Relaxed structures: I4/mcm Ta2B(101) on I41md NbAs(001)

5 cells of Ta2B(101) on 9 of NbAs(001), with [10-1] along [2-10]; the film is strained by +3.4% and −4.6% in the plane and +0.6% along its normal. The learned potential PET-MAD placed the film on the substrate, for up to three pairs of terminations. DFT then relaxed up to 6 Å on each side of the interface, with the rest of the substrate held and the rest of the film rigid, and the same atoms of each slab alone.

The interface (36 As, 35 B, 36 Nb and 70 Ta atoms), relaxed in r2SCAN+rVV10:
177
Lattice="3.4535 6.9071 0 -13.8142 3.4535 0 0 0 38.4" pbc="T T F"
As -5.183 1.72 7.605
As -1.729 1.72 7.605
As -12.09 5.173 7.605
As -8.636 5.173 7.605
As -5.183 5.173 7.605
As -1.729 5.173 7.605
As 1.724 5.173 7.605
As -8.636 8.627 7.605
As -5.183 8.627 7.605
Nb -10.36 3.447 8.529
Nb -6.907 3.447 8.529
Nb -3.453 3.447 8.529
Nb 0 3.447 8.529
Nb -10.36 6.901 8.529
Nb -6.907 6.901 8.529
Nb -3.453 6.901 8.529
Nb 0 6.901 8.529
Nb -10.36 10.354 8.529
As -3.453 1.72 10.528
As 0.001 1.72 10.528
As -10.36 5.173 10.528
As -6.906 5.173 10.528
As -3.453 5.173 10.528
As 0.001 5.173 10.528
As -10.36 8.627 10.528
As -6.906 8.627 10.528
As -3.453 8.627 10.528
Nb -12.086 3.448 11.501
Nb -8.633 3.448 11.501
Nb -5.179 3.448 11.501
Nb -1.725 3.448 11.501
Nb -12.086 6.902 11.501
Nb -8.633 6.902 11.501
Nb -5.179 6.902 11.501
Nb -1.725 6.902 11.501
Nb 1.728 6.902 11.501
As -3.456 3.432 13.437
As -3.48 6.922 13.429
As 0.009 6.885 13.45
As 0.007 3.427 13.453
As -10.364 3.466 13.501
As -6.92 3.5 13.458
As -10.371 6.898 13.503
As -6.894 6.93 13.477
As -10.347 10.312 13.474
Nb -1.749 5.171 14.348
Nb -5.207 1.728 14.358
Nb -1.705 1.672 14.411
Nb -5.157 5.194 14.431
Nb -12.123 5.16 14.486
Nb -8.62 5.218 14.479
Nb 1.715 5.158 14.465
Nb -8.62 8.615 14.499
Nb -5.155 8.674 14.454
As -1.736 3.439 16.297
As -1.95 6.894 16.3
As -5.229 3.417 16.355
As -5.158 6.932 16.408
As -12.157 3.396 16.497
As 1.547 3.488 16.466
As -8.523 3.59 16.455
As 1.862 6.763 16.528
As -8.453 6.928 16.523
Nb -3.46 1.561 16.829
Nb -3.482 5.034 17.244
Nb -10.408 5.249 17.215
Nb -0.222 5.327 17.226
Nb -6.933 1.785 17.402
Nb -6.704 8.753 17.433
Nb -0.093 1.762 17.47
Nb -6.68 5.188 17.606
Nb -10.421 8.299 17.651
Ta -4.61 6.784 19.14
Ta -3.827 2.222 19.216
Ta -8.71 4.355 19.177
Ta -8.97 9.897 19.169
Ta 0.557 3.945 19.294
B -9.642 6.615 19.331
B -5.416 8.906 19.404
B -4.692 4.414 19.49
Ta 1.809 6.861 19.513
B 0.123 1.481 19.633
B -0.466 6.465 19.596
Ta -2.294 4.841 19.721
Ta -7.566 7.531 19.752
Ta -6.598 2.742 19.948
Ta -11.446 5.455 19.898
Ta -10.914 8.111 20.886
Ta -1.425 2.526 20.99
Ta -6.313 5.344 20.958
Ta -2.176 7.34 20.981
Ta -10.322 3.19 21.06
B 0.175 7.667 21.058
B -3.996 5.672 21.232
B 0.976 3.184 21.539
B -8.726 8.723 21.512
Ta -4.162 3.236 21.635
B -8.06 3.867 21.572
Ta -0.002 5.321 21.625
Ta -9.047 6.012 21.625
Ta -4.892 8.009 21.623
Ta -13.192 3.966 21.691
Ta -6.457 2.787 22.907
Ta -2.325 4.896 22.87
Ta -11.276 5.538 22.921
Ta 1.813 6.961 22.878
Ta -7.143 7.604 22.925
B 1.586 4.315 23.025
B -11.572 2.913 23.067
B -7.433 4.992 23.063
B -2.521 2.386 23.198
B -3.227 7.181 23.184
Ta -0.238 2.848 23.544
Ta -5.077 5.586 23.492
Ta -0.895 7.678 23.456
Ta -9.938 8.365 23.547
Ta -9.249 3.511 23.567
Ta -4.118 3.342 24.753
Ta -13.097 4.032 24.753
Ta 0.026 5.414 24.753
Ta -8.953 6.104 24.753
Ta -4.809 8.177 24.753
B -5.944 1.75 25.071
B -1.799 3.823 25.071
B -10.779 4.513 25.071
B 2.345 5.895 25.071
B -6.634 6.585 25.071
Ta -2.028 1.307 25.368
Ta -6.863 4.069 25.368
Ta -2.718 6.142 25.368
Ta -11.697 6.832 25.368
Ta -7.553 8.904 25.368
Ta -0.15 2.904 26.64
Ta -9.129 3.594 26.64
Ta -4.985 5.667 26.64
Ta -0.841 7.739 26.64
Ta -9.82 8.429 26.64
B -0.431 0.281 26.804
B -5.266 3.044 26.804
B -1.122 5.116 26.804
B -10.101 5.807 26.804
B -5.957 7.879 26.804
Ta -2.962 3.652 27.271
Ta -11.941 4.343 27.271
Ta 1.183 5.725 27.271
Ta -7.797 6.415 27.271
Ta -3.652 8.487 27.271
Ta -1.864 1.413 28.431
Ta -6.699 4.176 28.431
Ta -2.554 6.248 28.431
Ta -11.534 6.939 28.431
Ta -7.389 9.011 28.431
B 0.447 2.046 28.934
B -8.532 2.736 28.934
B -4.388 4.808 28.934
B -0.243 6.88 28.934
B -9.223 7.571 28.934
Ta -4.737 2.172 29.11
Ta -0.593 4.244 29.11
Ta -9.572 4.935 29.11
Ta -5.428 7.007 29.11
Ta -10.262 9.77 29.11
B -3.106 1.055 30.404
B 1.038 3.127 30.404
Ta -2.911 3.738 30.394
B -7.941 3.817 30.404
Ta -11.89 4.428 30.394
Ta 1.234 5.81 30.394
B -3.797 5.889 30.404
Ta -7.746 6.5 30.394
Ta -3.601 8.573 30.394
B -8.631 8.652 30.404
Ta -0.817 1.704 30.89
Ta -5.652 4.467 30.89
Ta -1.508 6.539 30.89
Ta -10.487 7.23 30.89
Ta -6.343 9.302 30.89

The strained slab of I4/mcm Ta2B(101) alone (35 B and 70 Ta atoms), relaxed in r2SCAN+rVV10:
105
Lattice="3.4535 6.9071 0 -13.8142 3.4535 0 0 0 25.6" pbc="T T F"
Ta -3.783 2.046 6.977
Ta 0.36 4.117 6.976
Ta -8.619 4.807 6.976
Ta -4.475 6.88 6.976
Ta -9.31 9.642 6.976
B 0.197 1.759 7.454
B -8.782 2.449 7.454
Ta -6.548 2.792 7.533
B -4.637 4.521 7.454
Ta -2.404 4.864 7.533
Ta -11.383 5.555 7.533
B -0.493 6.594 7.454
Ta 1.741 6.936 7.533
B -9.473 7.284 7.454
Ta -7.239 7.627 7.533
Ta -1.56 2.542 8.732
Ta -10.54 3.232 8.732
Ta -6.396 5.304 8.732
Ta -2.251 7.376 8.732
Ta -11.23 8.067 8.732
B 0.762 2.848 8.956
B -8.217 3.538 8.956
B -4.073 5.611 8.955
B 0.071 7.684 8.956
B -8.908 8.373 8.956
Ta -4.219 3.191 9.374
Ta -13.198 3.881 9.374
Ta -0.075 5.263 9.374
Ta -9.054 5.953 9.374
Ta -4.909 8.025 9.374
Ta -6.538 2.852 10.613
Ta -2.393 4.924 10.613
Ta -11.373 5.614 10.613
Ta 1.751 6.996 10.613
Ta -7.229 7.686 10.613
B -2.585 2.404 10.973
B -11.565 3.095 10.973
B 1.559 4.476 10.973
B -7.42 5.167 10.973
B -3.276 7.239 10.973
Ta -0.283 2.861 11.234
Ta -9.262 3.552 11.234
Ta -5.117 5.624 11.234
Ta -0.973 7.696 11.234
Ta -9.952 8.387 11.234
Ta -4.202 3.355 12.481
Ta -13.182 4.046 12.481
Ta -0.058 5.427 12.481
Ta -9.037 6.118 12.481
Ta -4.893 8.19 12.481
B -6.028 1.764 12.799
B -1.884 3.836 12.799
B -10.863 4.527 12.799
B 2.26 5.908 12.799
B -6.719 6.599 12.799
Ta -2.112 1.32 13.096
Ta -6.947 4.083 13.096
Ta -2.803 6.155 13.096
Ta -11.782 6.846 13.096
Ta -7.638 8.918 13.096
Ta -0.235 2.917 14.368
Ta -9.214 3.608 14.368
Ta -5.069 5.68 14.368
Ta -0.925 7.752 14.368
Ta -9.904 8.443 14.368
B -0.515 0.295 14.532
B -5.35 3.058 14.532
B -1.206 5.13 14.532
B -10.185 5.82 14.532
B -6.041 7.893 14.532
Ta -3.046 3.666 14.999
Ta -12.025 4.357 14.999
Ta 1.098 5.738 14.999
Ta -7.881 6.429 14.999
Ta -3.737 8.501 14.999
Ta -1.948 1.426 16.159
Ta -6.783 4.189 16.159
Ta -2.639 6.261 16.159
Ta -11.618 6.952 16.159
Ta -7.474 9.024 16.159
B 0.363 2.059 16.663
B -8.616 2.75 16.663
B -4.472 4.822 16.663
B -0.328 6.894 16.663
B -9.307 7.585 16.663
Ta -4.821 2.185 16.838
Ta -0.677 4.257 16.838
Ta -9.656 4.948 16.838
Ta -5.512 7.02 16.838
Ta -10.347 9.783 16.838
B -3.19 1.068 18.132
B 0.954 3.14 18.132
B -8.025 3.831 18.132
Ta -2.995 3.751 18.122
Ta -11.974 4.442 18.122
Ta 1.149 5.823 18.122
B -3.881 5.903 18.132
Ta -7.83 6.514 18.122
Ta -3.686 8.586 18.122
B -8.716 8.666 18.132
Ta -0.902 1.717 18.619
Ta -5.737 4.48 18.619
Ta -1.592 6.552 18.619
Ta -10.571 7.243 18.619
Ta -6.427 9.315 18.619
